Relaxed structures: amorphous SiO2/HfO2 with an oxide layer of 75% Ca and 25% Tm

Each slab has the added oxide between SiO2 below and HfO2 above. Learned potentials melted, quenched and relaxed it. DFT then relaxed only its middle, for up to 12 steps.

A slab (Ca6Hf24O105Si24Tm2), relaxed in r2SCAN:
161
Lattice="10.5 0 0 0 10.5 0 0 0 30" pbc="T T F"
O 4.485 0.013 5.381
O 4.401 7.62 5.444
O 4.502 2.638 5.928
O 2.312 8.982 6.021
Si 3.951 9.093 5.98
O 3.802 5.15 6.123
Si 5.057 1.201 6.378
O 6.688 1.162 6.543
Si 4.222 6.594 6.725
O 2.048 3.235 6.756
Si 3.596 3.694 6.772
O 0.42 6.954 7.158
Si 1.615 8.083 7.231
O 8.996 0.065 7.43
O 10.227 4.294 7.381
O 4.698 9.013 7.444
O 5.656 6.439 7.467
O 2.917 7.122 7.639
O 8.428 6.353 7.657
Si 7.608 0.792 7.859
O 4.47 0.941 7.896
Si 0.862 3.185 7.856
Si 9.959 5.845 7.897
O 0.477 1.61 8.039
O 0.916 9.347 8.032
Si 10.395 0.1 8.293
O 4.059 3.789 8.319
Si 6.963 6.134 8.359
O 6.933 4.547 8.65
Si 5.059 10.08 8.592
O 8.03 2.126 8.731
O 6.671 10.283 8.758
O 1.39 3.783 9.283
Si 7.273 3.254 9.549
O 10.234 5.863 9.474
Si 4.517 3.475 9.829
O 6.767 6.835 9.793
O 9.971 0.03 9.87
O 5.862 2.573 9.969
O 4.396 9.895 10.046
Si 0.892 5.028 10.225
O 4.976 4.836 10.575
O 2.007 6.096 10.646
O 4.332 7.246 10.57
O 3.372 2.713 10.652
O 8.18 3.651 10.824
Si 5.597 6.306 10.787
Si 9.407 10.111 11.353
O 0.178 4.428 11.535
Si 3.011 7.051 11.502
O 2.603 8.661 11.643
Si 3.997 9.64 11.622
O 9.401 8.552 11.687
O 8.006 0.247 11.828
Si 9.222 3.988 12.006
Si 3.078 2.135 12.123
O 3.462 0.581 12.22
O 6.26 6.385 12.252
O 0.049 0.213 12.478
O 1.521 2.361 12.496
O 5.106 9.049 12.601
O 9.424 2.626 12.899
O 8.522 5.139 12.888
O 3.235 6.463 12.948
Ca 7.483 8.762 13.079
Si 0.244 1.65 13.184
O 3.798 3.096 13.197
Ca 0.57 8.207 13.213
Ca 7.243 1.597 13.417
O 6.298 3.967 13.449
Si 6.98 5.44 13.362
O 0.391 6.114 13.945
Si 4.933 3.522 14.335
Ca 2.175 4.869 14.272
Ca 4.351 7.746 14.55
O 7.154 6.403 14.605
O 9.227 8.268 14.633
O 0.44 1.575 14.771
O 5.442 2.107 14.909
O 7.309 10.433 14.909
O 4.33 4.758 15.095
Hf 9.358 6.301 15.113
O 2.14 8.125 15.122
O 4.361 9.82 15.477
O 8.974 4.289 15.696
Ca 2.277 0.061 15.801
Hf 5.724 0.436 16.182
O 1.278 4.112 16.334
Tm 8.597 9.407 16.433
Hf 10.371 2.794 16.473
Si 1.434 7.819 16.538
O 0.308 6.668 16.741
O 0.58 9.239 16.754
O 8.421 6.788 16.965
O 9.23 0.938 17.171
O 6.984 2.813 17.266
Hf 7.864 4.791 17.421
O 1.237 1.553 17.507
O 6.724 9.755 17.531
O 4.727 1.285 17.724
O 2.532 7.259 17.651
O 3.427 3.352 17.8
O 5.938 5.171 17.833
O 2.639 10.077 18.049
O 9.395 3.56 18.152
Tm 2.084 4.929 18.179
Hf 5.336 3.29 18.473
O 9.222 9.053 18.588
Hf 0.41 10.345 18.551
Hf 2.952 1.566 18.715
Hf 8.227 1.94 18.719
Hf 9.613 7.069 18.733
O 5.075 7.907 18.743
O 8.031 5.855 19.202
Hf 3.166 8.479 19.241
O 0.511 5.706 19.471
O 6.747 0.954 19.589
Hf 6.19 9.526 19.561
O 9.852 1.237 19.739
Hf 5.956 6.233 19.665
O 1.005 8.64 19.684
O 4.341 4.88 19.781
O 1.819 3.222 19.852
O 6.886 3.322 19.883
O 1.835 0.557 20.242
O 4.375 2.212 20.188
O 4.291 9.936 20.371
O 6.996 7.987 20.485
O 3.583 7.344 20.837
O 9.584 7.264 20.808
Hf 0.644 2.021 21.164
Hf 3.393 3.764 21.287
Hf 6.099 1.91 21.42
Hf 0.281 5.549 21.514
O 6.517 5.791 21.583
Hf 0.145 8.901 21.637
O 6.816 10.405 21.697
O 2.272 5.276 21.842
Hf 3.175 0.184 22.077
O 10.365 3.609 22.123
O 10.324 0.441 22.22
O 2.423 2.113 22.25
Hf 8.038 7.228 22.159
O 7.845 2.316 22.415
O 5.057 3.736 22.351
O 1.89 9.239 22.381
O 0.803 7.15 22.629
Hf 2.895 7.308 22.632
O 8.98 8.907 22.776
O 4.891 0.927 22.901
O 9.101 5.649 22.865
Hf 8.613 0.565 23.335
O 4.011 9.041 23.333
Hf 5.931 9.492 23.314
Hf 5.699 5.45 23.374
Hf 8.737 3.692 23.55
O 6.497 7.52 23.485
O 3.945 6.181 23.877
O 7.083 4.451 24.349
O 9.336 2.037 24.454
O 7.171 10.373 24.505

A slab (Ca6Hf24O105Si24Tm2), relaxed in r2SCAN:
161
Lattice="10.5 0 0 0 10.5 0 0 0 29" pbc="T T F"
O 0.985 2.749 5.455
O 1.237 5.369 5.581
O 4.037 5.784 5.653
O 2.121 0.061 5.829
O 10.129 0.573 5.83
O 2.299 7.861 5.806
O 9.185 4.072 6.037
O 6.572 4.59 6.14
Si 2.515 6.272 6.13
O 8.583 8.67 6.134
Si 1.067 1.28 6.164
O 7.373 2.01 6.217
Si 0.334 4.105 6.152
O 6.233 7.219 6.2
Si 5.492 5.781 6.466
Si 7.741 3.559 6.668
Si 1.964 9.177 6.704
Si 9.562 9.841 6.742
O 6.373 9.893 6.674
Si 7.108 8.425 6.833
Si 7.122 0.737 7.232
O 0.416 9.106 7.254
O 1.441 1.63 7.733
O 2.531 6.176 7.747
O 8.574 0.166 7.759
O 0.587 4.054 7.753
O 5.068 5.57 8.027
O 2.905 9.26 8.03
O 7.752 3.458 8.324
O 3.155 3.699 8.297
O 7.347 8.009 8.393
O 6.284 1.317 8.488
Si 1.657 3.068 8.469
Si 3.575 5.255 8.581
Si 6.915 2.524 9.359
O 9.569 7.604 9.592
Si 2.657 9.334 9.632
Si 8.031 8.095 9.868
O 1.605 8.158 10.008
O 2.218 0.32 10.114
O 1.465 2.795 10.05
O 5.858 3.361 10.166
O 3.539 5.513 10.19
O 8.062 1.883 10.292
O 8.113 9.686 10.261
O 4.047 9.067 10.418
Si 0.226 7.689 10.706
O 10.293 0.802 10.807
Si 8.712 0.536 10.873
Si 1.284 1.381 10.929
O 7.396 7.248 11.075
Ca 3.968 2.826 11.285
Ca 6.973 4.945 11.441
O 0.361 6.198 11.39
Si 3.82 5.737 11.815
O 10.315 8.731 11.872
Si 4.05 8.787 12.03
O 4.387 7.198 12.166
O 1.884 1.776 12.345
O 4.923 4.703 12.306
O 8.216 0.494 12.422
O 2.451 5.183 12.536
O 2.624 8.999 12.696
O 5.259 9.723 12.668
Si 0.916 5.624 12.807
O 7.201 3.171 12.855
O 4.516 1.846 13.135
Si 7.723 1.768 13.345
Ca 7.532 8.488 13.299
O 10.401 4.453 13.37
Hf 0.792 8.833 13.612
Si 5.136 0.493 13.758
O 0.908 6.784 13.936
O 9.115 2.085 14.145
O 6.663 0.899 14.263
Tm 2.549 1.641 14.522
Ca 5.672 4.002 14.515
Si 9.965 3.419 14.6
O 7.452 6.315 14.621
O 9.51 8.55 14.578
O 1.176 10.446 14.625
O 4.075 0.14 14.887
O 6.099 8.472 15.113
O 0.762 2.712 15.243
O 4.819 6.057 15.337
Tm 9.654 6.385 15.434
Si 6.204 6.917 15.527
Ca 9.755 0.349 15.587
O 3.732 3.491 15.615
O 9.104 4.206 15.703
O 1.178 5.164 16.182
O 6.45 3.325 16.64
Hf 3.135 5.475 16.588
Ca 4.464 9.359 16.606
O 6.555 6.913 17.145
O 2.432 1.671 17.161
O 2.832 7.423 17.154
O 5.376 1.085 17.323
Hf 0.931 3.328 17.295
O 9.631 1.895 17.352
Hf 4.468 2.878 17.44
O 9.265 7.018 17.356
O 9.296 9.783 17.357
Hf 8.085 3.325 17.729
O 4.817 4.917 17.926
O 2.606 4.088 18.011
Hf 7.874 8.56 17.957
O 6.039 9.221 18.096
O 10.002 4.301 18.33
O 3.568 9.777 18.747
O 7.587 4.87 18.908
Hf 9.691 0.509 18.951
Hf 2.429 0.889 19.031
Hf 5.921 6.125 18.963
Hf 2.44 8.118 18.959
O 0.979 9.907 18.993
Hf 6.062 0.462 19.062
Hf 9.492 6.029 19.081
O 7.602 2.008 19.226
O 0.725 2.014 19.447
O 7.947 10.004 19.432
O 4.258 1.961 19.456
O 0.678 7.163 19.503
O 4.234 7.253 19.543
O 7.778 7.285 19.538
O 2.469 0.78 21.161
O 5.978 0.783 21.159
O 9.479 0.783 21.155
O 2.467 6.032 21.163
O 5.976 6.037 21.159
O 9.474 6.036 21.166
O 5.981 8.56 21.35
O 2.472 3.304 21.361
O 5.975 3.308 21.351
O 9.473 3.31 21.353
O 2.482 8.557 21.358
O 9.484 8.558 21.358
Hf 0.721 2.19 21.644
Hf 4.224 2.192 21.646
Hf 7.726 2.192 21.64
Hf 4.231 7.443 21.645
Hf 7.731 7.443 21.645
Hf 0.731 7.441 21.651
Hf 2.473 4.775 22.746
Hf 5.976 4.777 22.74
Hf 9.473 4.776 22.746
Hf 2.482 10.026 22.747
Hf 5.984 10.025 22.741
Hf 9.484 10.028 22.742
O 0.725 0.815 23.116
O 4.227 0.817 23.115
O 7.735 0.817 23.11
O 0.725 6.065 23.123
O 4.223 6.067 23.113
O 7.722 6.069 23.118
O 0.719 3.624 23.173
O 4.227 3.628 23.171
O 7.723 3.626 23.169
O 0.736 8.873 23.178
O 4.237 8.876 23.173
O 7.73 8.876 23.171

A slab (Ca6Hf24O105Si24Tm2), relaxed in r2SCAN:
161
Lattice="10.5 0 0 0 10.5 0 0 0 29" pbc="T T F"
O 5.09 1.649 5.388
O 2.459 2.173 5.403
O 3.092 10.142 5.37
O 7.808 2.2 5.653
O 2.63 7.328 5.677
Si 3.602 1.123 5.873
O 6.095 4.151 5.914
O 10.441 2.784 5.968
O 9.418 0.23 6.131
Si 6.279 2.517 6.104
O 2.141 4.635 6.061
O 0.182 6.115 6.123
Si 3.26 8.761 6.22
Si 1.507 3.139 6.3
Si 9.194 1.832 6.429
O 4.846 8.746 6.444
Si 1.749 6.162 6.453
O 8.343 5.433 6.56
O 9.32 8.074 6.688
Si 6.777 5.261 6.905
O 6.265 6.781 6.86
O 7.219 9.412 6.983
Si 9.443 6.507 7.059
Si 8.832 9.543 7.084
Si 6.088 8.315 7.35
O 3.617 1.126 7.504
O 6.202 2.205 7.703
O 2.619 8.9 7.698
O 1.699 2.822 7.895
O 8.988 1.961 8.054
O 1.749 6.509 8.061
O 6.53 4.688 8.405
Si 3.077 2.262 8.531
O 4.138 3.494 8.631
O 9.324 9.931 8.582
O 9.465 6.393 8.691
Si 5.746 3.326 8.781
Si 2.61 7.685 8.773
O 5.972 8.357 8.983
O 3.969 6.852 9.086
Si 8.85 0.831 9.215
O 7.288 0.669 9.643
O 2.936 1.588 9.984
O 2.029 8.53 10.009
Si 5.091 7.579 10.086
Si 9.732 5.801 10.181
O 6.051 2.887 10.326
O 9.637 4.244 10.545
O 9.7 1.093 10.554
O 0.69 6.371 10.612
Si 6.507 1.376 10.852
O 6.141 6.745 10.992
O 5.12 0.651 11.221
O 4.268 8.415 11.216
Si 3.569 1.144 11.416
O 8.648 6.322 11.361
Si 2.688 8.774 11.455
O 2.673 10.338 11.937
Si 9.188 1.234 12.085
O 7.561 1.433 12.079
Si 1.407 6.281 12.07
Si 7.379 7.104 12.052
Ca 4.715 4.274 12.233
O 2.764 5.433 12.173
O 7.987 8.618 12.24
O 3.433 2.255 12.537
O 1.86 7.848 12.475
Hf 9.206 4.29 12.581
O 7.261 4.197 12.711
O 9.985 2.442 12.777
O 9.611 10.487 13.014
O 0.287 5.611 13.066
O 6.88 6.718 13.522
Si 8.709 9.234 13.609
Ca 1.637 1.245 13.817
O 9.814 8.412 14.445
O 4.628 4.59 14.458
Ca 2.338 5.069 14.466
O 7.566 9.705 14.642
Tm 6.83 4.761 14.739
O 9.082 4.269 14.76
O 1.46 3.064 15.058
O 1.481 6.805 15.301
Ca 6.198 8.113 15.317
Ca 9.659 6.342 15.404
O 1.939 10.321 15.562
O 6.388 3.007 15.966
Hf 0.944 8.498 15.973
Hf 10.272 3.231 16.13
O 7.352 6.4 16.105
Tm 4.356 3.438 16.221
Ca 8.472 0.128 16.537
O 8.747 2.243 16.927
O 10.049 7.515 17.223
O 10.442 9.956 17.238
O 0.302 4.662 17.339
O 3.422 1.859 17.501
O 0.826 1.966 17.465
O 3.15 4.675 17.45
Hf 1.86 0.231 17.608
O 5.714 4.759 17.63
O 2.195 8.598 17.597
O 6.335 8.558 17.62
O 6.348 0.854 17.743
Hf 7.113 3.033 17.825
Hf 7.097 6.446 18.148
Hf 1.93 3.384 18.324
O 8.247 4.64 18.353
Si 6.646 9.901 18.522
O 8.239 9.821 18.763
Hf 9.889 8.634 18.933
O 3.327 10.335 19.102
Hf 9.982 5.36 19.205
Hf 4.533 1.448 19.298
Hf 4.407 5.05 19.266
O 8.613 6.978 19.306
O 3.318 6.628 19.387
O 5.98 2.972 19.558
Hf 2.64 8.417 19.556
O 0.918 9.834 19.631
O 3.38 3.2 19.696
O 0.576 3.699 19.731
O 5.9 6.414 19.703
O 0.705 6.976 19.693
O 5.778 10.234 19.818
O 4.577 1.494 21.385
O 9.828 1.499 21.373
O 4.573 4.989 21.387
O 9.823 4.995 21.374
O 4.574 8.485 21.387
O 9.825 8.497 21.375
O 1.857 1.494 21.569
O 7.105 1.492 21.579
O 1.853 4.998 21.571
O 7.1 4.989 21.587
O 1.854 8.496 21.571
O 7.103 8.491 21.582
Hf 0.739 3.245 21.852
Hf 5.988 3.239 21.874
Hf 0.738 6.746 21.855
Hf 5.988 6.74 21.873
Hf 0.739 10.246 21.855
Hf 5.991 10.241 21.869
Hf 3.323 1.492 22.966
Hf 8.58 1.493 22.964
Hf 3.321 4.993 22.968
Hf 8.58 4.99 22.966
Hf 3.322 8.492 22.968
Hf 8.578 8.492 22.965
O 4.618 3.24 23.346
O 9.876 3.245 23.331
O 4.619 6.738 23.346
O 9.874 6.743 23.332
O 4.618 10.242 23.336
O 9.874 10.248 23.33
O 2.176 3.245 23.382
O 7.433 3.239 23.399
O 2.176 6.747 23.387
O 7.434 6.743 23.395
O 2.175 10.244 23.39
O 7.432 10.244 23.395

A slab (Ca6Hf24O105Si24Tm2), relaxed in r2SCAN:
161
Lattice="10.5 0 0 0 10.5 0 0 0 29" pbc="T T F"
O 4.387 8.602 5.333
O 2.157 7.042 5.473
O 7.006 9.18 5.498
O 1.742 9.541 5.551
O 4.971 0.527 5.743
O 9.665 8.575 5.76
Si 2.89 8.423 5.908
Si 5.517 9.542 6.05
O 5.868 2.868 6.187
O 2.182 4.626 6.212
O 10.315 5.756 6.152
O 10.125 0.453 6.28
O 7.888 6.806 6.256
Si 8.16 8.385 6.332
O 8.047 4.34 6.357
Si 1.388 6 6.45
Si 0.329 9.527 6.37
O 3.144 2.26 6.496
Si 4.702 1.822 6.654
O 0.4 2.81 6.671
Si 8.85 5.644 6.821
Si 1.938 3.24 6.975
Si 7.188 3.207 7.079
O 8.286 2.009 7.235
Si 9.874 1.693 7.252
O 3.113 8.473 7.525
O 5.635 9.435 7.663
O 8.072 8.752 7.926
O 0.643 9.047 7.908
O 1.496 6.551 7.982
O 4.987 1.571 8.247
O 8.966 5.626 8.445
Si 1.843 8.073 8.449
O 6.578 3.609 8.549
O 1.97 3.516 8.56
O 10.328 1.296 8.737
Si 6.776 9.222 8.79
O 6.346 7.957 9.716
O 7.299 10.481 9.669
O 9.876 3.568 9.756
Si 4.887 1.647 9.921
Si 9.235 5.027 9.875
O 1.986 8.332 10.028
Si 10.181 2.05 10.134
Si 2.192 3.176 10.131
Si 6.451 4.111 10.068
O 5.511 5.42 10.224
O 3.661 2.663 10.284
O 4.748 0.272 10.65
O 10.25 6.032 10.613
O 1.185 2.004 10.741
O 6.024 2.684 10.726
O 7.867 4.721 10.711
Si 5.783 6.936 10.85
O 1.883 4.484 11.023
Si 8.021 0.037 11.146
O 9.194 1.269 11.104
O 4.278 7.502 11.167
Si 2.79 7.935 11.422
O 8.917 9.271 11.508
Ca 0.467 9.789 11.562
Si 0.91 5.58 11.673
O 1.84 6.818 12.088
O 6.598 6.961 12.199
O 2.737 9.255 12.326
O 7.053 0.411 12.354
Ca 5.085 9.844 12.69
O 10.458 5.149 12.903
Ca 8.062 5.612 13.088
Ca 5.768 2.261 13.472
O 3.609 1.057 13.724
O 7.612 3.536 13.674
O 0.482 9.075 13.713
Ca 8.449 10.441 14.228
Hf 2.402 9.943 14.318
Si 0.358 5.072 14.546
O 1.631 4.154 14.578
O 4.495 3.623 14.693
O 6.413 0.427 14.931
O 9.418 1.903 14.94
O 1.375 0.974 14.99
Si 8.473 3.21 15.008
O 0.425 6.639 14.963
Hf 2.913 2.561 15.1
O 9.42 4.579 15.143
Si 0.17 8.242 15.127
O 4.09 9.251 15.07
O 9.154 8.653 15.515
O 1.496 8.819 15.947
O 7.442 3.056 16.256
Hf 5.188 10.35 16.326
Hf 0.278 1.463 16.642
O 4.16 1.614 16.589
Ca 5.355 4.062 16.712
O 1.782 2.744 16.828
O 6.236 8.693 17.053
O 9.067 0.523 17.353
O 9.771 3.005 17.633
Tm 8.335 9.077 17.628
O 6.31 6.024 17.693
O 10.389 8.119 17.789
O 1.389 0.331 17.981
Hf 7.9 2.148 18.069
O 3.106 7.058 18.073
Hf 1.895 8.884 18.064
Hf 5.039 7.503 18.235
O 3.974 9.798 18.176
O 6.697 0.44 18.281
O 3.607 4.036 18.283
Tm 2.951 1.935 18.504
O 6.409 3.441 18.616
O 0.955 5.574 19.213
Hf 10.25 3.916 19.35
O 8.807 5.509 19.284
Hf 6.786 5.123 19.444
Hf 3.003 5.334 19.485
Hf 10.101 7.153 19.46
O 8.415 8.224 19.715
Hf 5.459 10.45 19.72
O 4.919 5.933 19.798
O 4.648 1.668 19.873
O 8.553 2.824 19.882
O 1.446 2.987 19.851
O 1.352 8.207 19.878
O 5.159 8.439 19.939
O 3.135 4.341 21.509
O 6.636 4.338 21.509
O 10.134 4.341 21.508
O 3.141 9.587 21.505
O 6.636 9.59 21.507
O 10.142 9.592 21.504
O 3.138 1.813 21.695
O 6.633 1.812 21.7
O 10.135 1.815 21.702
O 3.135 7.062 21.705
O 6.64 7.06 21.697
O 10.132 7.064 21.703
Hf 1.386 2.93 21.988
Hf 4.884 2.932 21.99
Hf 8.384 2.93 21.99
Hf 1.385 8.178 21.988
Hf 4.888 8.178 21.989
Hf 8.385 8.18 21.988
Hf 3.138 0.342 23.086
Hf 6.634 0.345 23.091
Hf 10.137 0.343 23.088
Hf 3.132 5.592 23.095
Hf 6.636 5.594 23.092
Hf 10.131 5.593 23.093
O 1.389 1.488 23.512
O 4.883 1.493 23.518
O 8.383 1.493 23.517
O 1.383 4.297 23.464
O 4.882 4.3 23.465
O 8.383 4.3 23.464
O 1.379 6.739 23.517
O 4.888 6.741 23.516
O 8.381 6.745 23.523
O 1.39 9.547 23.459
O 4.889 9.55 23.461
O 8.389 9.553 23.456

A slab (Ca6Hf24O105Si24Tm2), relaxed in r2SCAN:
161
Lattice="10.5 0 0 0 10.5 0 0 0 29" pbc="T T F"
O 2.104 0.169 5.52
O 1.002 2.716 5.457
O 2.278 7.878 5.479
O 9.487 4.816 5.575
O 1.642 5.239 5.586
O 3.65 2.209 5.723
O 10.461 9.365 5.782
Si 0.465 4.179 6
Si 2.14 1.703 6.072
Si 1.547 9.244 6.061
O 7.857 9.764 6.128
O 6.905 5.936 6.223
O 4.192 6.049 6.165
Si 2.596 6.413 6.184
O 9.032 7.354 6.165
O 5.622 3.816 6.321
Si 8.516 5.862 6.436
O 6.033 1.217 6.494
Si 9.152 8.893 6.593
Si 4.952 2.414 6.67
Si 5.515 5.344 6.837
Si 6.982 0.121 7.196
O 0.287 3.91 7.59
O 2.01 1.713 7.708
O 2.138 6.531 7.739
O 1.738 9.137 7.665
O 8.753 5.523 8
O 6.092 9.52 8.026
O 8.085 0.843 8.18
O 4.447 2.524 8.221
O 9.304 9.105 8.229
O 5.449 5.414 8.473
O 3.814 0.083 8.588
Si 2.284 7.912 8.561
Si 9.769 4.477 8.69
Si 3.244 1.565 8.75
O 3.886 8.082 8.81
Si 4.805 9.402 8.997
Si 8.772 10.266 9.188
O 9.277 3.174 9.494
O 10.431 5.445 9.89
O 1.446 8.016 9.877
Si 5.489 5.363 10.102
O 9.657 0.662 10.169
O 7.817 9.383 10.164
O 6.535 1.168 10.328
O 2.708 1.692 10.309
O 6.024 3.851 10.578
O 3.901 5.587 10.623
O 5.221 9.491 10.568
O 6.402 6.468 10.731
Si 9.522 2.185 10.754
Si 6.652 10.176 10.986
Si 6.587 2.495 11.265
Si 0.033 5.977 11.439
Si 1.419 8.516 11.399
Si 1.8 1.285 11.65
O 0.432 2.221 11.564
O 1.492 10.119 11.588
O 8.207 2.531 11.69
O 0.061 7.665 11.786
O 1.538 5.482 11.948
Si 3.031 6.138 11.866
Ca 7.72 7.538 11.93
O 2.75 7.773 12.05
O 9.245 5.582 12.289
O 5.642 2.123 12.511
O 6.986 9.913 12.493
O 2.493 1.548 13.085
O 3.861 5.696 13.216
Ca 4.947 10.247 13.47
O 5.703 7.918 13.592
Tm 5.223 3.548 13.973
O 6.272 5.399 13.961
Si 5.092 6.524 14.067
Ca 8.453 4.739 14.154
O 7.053 2.85 14.955
O 0.8 3.174 15.139
O 0.802 10.475 15.063
Hf 1.989 1.635 15.18
Ca 2.002 5.123 15.227
O 1.002 7.169 15.198
O 3.463 10.178 15.173
O 6.386 0.153 15.253
O 3.725 3.273 15.341
Ca 7.194 8.452 15.341
O 8.66 6.548 15.462
O 4.356 6.676 15.477
Hf 1.858 8.884 15.547
Si 6.971 1.516 15.861
O 8.337 1.299 16.756
Hf 9.848 6.987 16.933
O 3.148 1.635 17.094
O 5.864 1.829 17.099
Ca 9.922 3.24 17.116
O 3.143 8.433 17.139
O 8.557 8.809 17.108
O 0.614 1.392 17.249
O 3.092 5.12 17.247
O 0.383 5.265 17.165
O 5.835 8.426 17.19
O 0.6 8.786 17.228
Tm 4.436 10.292 17.229
O 5.687 5.038 17.316
Hf 4.277 3.412 17.47
Hf 4.444 6.774 17.558
Hf 9.77 10.397 17.624
O 8.253 6.609 18.352
O 8.123 3.403 18.506
Hf 7.142 8.603 18.721
Hf 1.892 1.578 18.812
Hf 7.086 1.648 18.828
Hf 1.675 5.12 18.795
Hf 7.039 5.065 18.806
Hf 1.916 8.546 18.872
O 2.986 10.315 18.907
O 2.99 3.341 18.991
O 8.314 10.469 19.026
O 3.05 6.828 19.08
O 5.808 10.35 19.094
O 5.659 3.258 19.248
O 0.504 3.366 19.225
O 0.487 6.919 19.206
O 5.793 6.886 19.24
O 0.454 10.323 19.29
O 1.626 1.607 20.901
O 6.873 1.602 20.889
O 1.629 5.104 20.907
O 6.876 5.109 20.891
O 1.626 8.599 20.901
O 6.874 8.601 20.895
O 4.346 1.595 21.089
O 9.602 1.605 21.09
O 4.352 5.098 21.098
O 9.603 5.101 21.095
O 4.35 8.595 21.095
O 9.601 8.603 21.089
Hf 5.463 3.347 21.373
Hf 0.22 3.353 21.389
Hf 5.469 6.848 21.383
Hf 0.22 6.852 21.386
Hf 5.464 10.348 21.378
Hf 0.217 10.352 21.38
Hf 2.882 1.594 22.486
Hf 8.129 1.602 22.474
Hf 2.885 5.095 22.491
Hf 8.13 5.101 22.478
Hf 2.882 8.594 22.486
Hf 8.133 8.602 22.477
O 6.838 3.354 22.84
O 6.838 10.358 22.847
O 1.59 3.347 22.864
O 4.034 3.342 22.908
O 9.278 3.351 22.91
O 4.034 6.844 22.913
O 1.59 6.854 22.863
O 6.84 6.853 22.857
O 9.279 6.854 22.904
O 4.033 10.344 22.911
O 1.59 10.351 22.852
O 9.279 10.352 22.903

A slab (Ca6Hf24O105Si24Tm2), relaxed in r2SCAN:
161
Lattice="10.5 0 0 0 10.5 0 0 0 29" pbc="T T F"
O 3.56 4.599 5.334
O 1.228 3.155 5.537
O 6.222 5.467 5.588
O 5.62 2.829 5.661
O 1.014 5.761 5.687
O 0.452 0.403 5.932
O 6.392 0.08 6.045
Si 5.069 4.354 5.981
Si 2.032 4.522 5.986
O 8.871 6.285 6.002
O 6.923 8.059 6.11
O 0.21 8.219 6.192
Si 7.275 6.494 6.343
Si 0.953 1.858 6.498
Si 10.4 6.647 6.488
Si 6.131 1.59 6.613
Si 7.186 9.444 6.924
Si 10.399 9.663 6.865
O 8.786 9.761 7.035
O 2.431 1.623 7.108
O 7.603 1.926 7.172
O 10.278 2.245 7.552
O 4.848 4.446 7.588
O 2.263 4.556 7.598
O 5.017 1.381 7.766
O 8.531 4.134 7.928
O 7.056 6.276 7.935
Si 8.781 2.547 8.059
O 0.083 6.417 8.099
Si 3.51 1.493 8.3
O 0.661 9.747 8.31
O 6.623 9.384 8.459
Si 3.548 4.322 8.557
Si 7.683 5.137 8.866
O 3.064 0.186 9.109
O 3.448 2.837 9.204
O 8.703 2.088 9.603
Si 1.484 10.254 9.573
Si 10.296 6.422 9.689
O 8.867 5.721 9.813
O 3.688 5.213 9.874
O 6.609 4.956 10.069
Si 6.864 9.389 10.101
O 0.447 0.839 10.192
O 10.224 7.872 10.384
O 8.309 10.159 10.383
O 0.862 5.551 10.551
O 6.829 7.777 10.56
Si 9.319 0.934 10.662
O 1.893 9.189 10.704
O 5.624 10.068 10.87
Si 6.731 6.261 11.191
Ca 3.999 1.061 11.393
Si 4.072 4.968 11.452
Si 0.617 8.562 11.593
O 5.169 6.132 11.773
O 4.529 3.451 11.868
O 9.35 1.655 12.087
Si 1.265 5.79 12.128
O 7.832 5.891 12.244
O 2.765 5.257 12.334
Ca 8.44 3.734 12.369
O 10.377 9.682 12.383
O 1.284 7.37 12.459
Ca 4.995 8.438 12.53
O 0.209 5.044 13.058
O 2.441 0.678 13.239
O 4.807 1.392 13.441
Si 5.099 3.021 13.453
O 6.659 3.222 13.458
Tm 0.324 0.904 13.639
O 6.557 7.904 13.735
Si 3.679 0.455 14.318
Tm 8.157 6.744 14.293
O 4.215 9.457 14.314
O 0.601 2.936 14.478
O 8.79 4.423 14.496
O 4.365 3.783 14.622
Si 10.384 4.38 14.595
O 9.269 8.363 15.012
O 10.269 0.32 15.567
Ca 6.783 3.904 15.727
Ca 5.875 8.541 15.745
O 3.475 1.09 15.77
Ca 2.501 3.245 15.796
O 0.481 5.282 15.774
Si 9.162 9.66 15.908
O 7.034 6.195 15.961
O 7.63 10.248 16.046
O 8.384 4.213 17.429
O 9.573 9.424 17.486
O 5.616 2.023 17.59
O 2.319 4.627 17.605
O 5.384 9.963 17.566
O 1.917 2.001 17.677
O 5.45 4.698 17.662
Hf 0.479 5.918 17.75
O 2.129 7.145 17.739
O 2.034 9.961 17.683
O 8.998 1.605 17.809
O 9.13 6.837 17.823
O 5.414 7.275 17.753
Hf 3.709 0.644 17.9
Hf 7.137 0.669 17.864
Hf 7.268 5.883 17.98
Hf 0.323 0.599 18.052
Hf 3.838 5.892 18.215
O 0.191 4.407 19.041
Hf 8.898 3.229 19.123
Hf 2.008 3.305 19.233
Hf 5.547 3.319 19.239
Hf 9.124 8.373 19.223
Hf 2.034 8.586 19.237
Hf 5.528 8.623 19.239
O 7.384 9.652 19.16
O 3.784 9.724 19.456
O 3.759 1.924 19.556
O 7.206 1.902 19.646
O 3.792 4.471 19.636
O 7.224 4.47 19.584
O 0.368 7.155 19.64
O 0.283 9.724 19.568
O 0.308 1.945 19.674
O 3.79 7.211 19.741
O 7.286 7.207 19.654
O 2.027 3.068 21.347
O 5.529 3.072 21.344
O 9.021 3.075 21.348
O 2.043 8.318 21.34
O 5.536 8.321 21.34
O 9.029 8.322 21.346
O 2.032 0.542 21.536
O 5.536 0.545 21.535
O 9.034 0.545 21.538
O 2.035 5.79 21.539
O 5.535 5.793 21.542
O 9.035 5.796 21.549
Hf 0.282 1.658 21.829
Hf 3.783 1.659 21.824
Hf 7.283 1.664 21.827
Hf 0.287 6.906 21.829
Hf 3.787 6.909 21.826
Hf 7.284 6.912 21.832
Hf 2.033 4.322 22.932
Hf 5.532 4.322 22.932
Hf 9.031 4.323 22.936
Hf 2.037 9.57 22.924
Hf 5.536 9.574 22.924
Hf 9.034 9.575 22.929
O 3.784 0.221 23.349
O 0.277 3.026 23.302
O 3.782 3.028 23.299
O 7.276 3.03 23.305
O 0.292 8.277 23.296
O 3.791 8.279 23.297
O 7.281 8.281 23.304
O 0.285 0.217 23.355
O 7.286 0.224 23.352
O 0.287 5.468 23.362
O 3.781 5.472 23.357
O 7.282 5.473 23.361
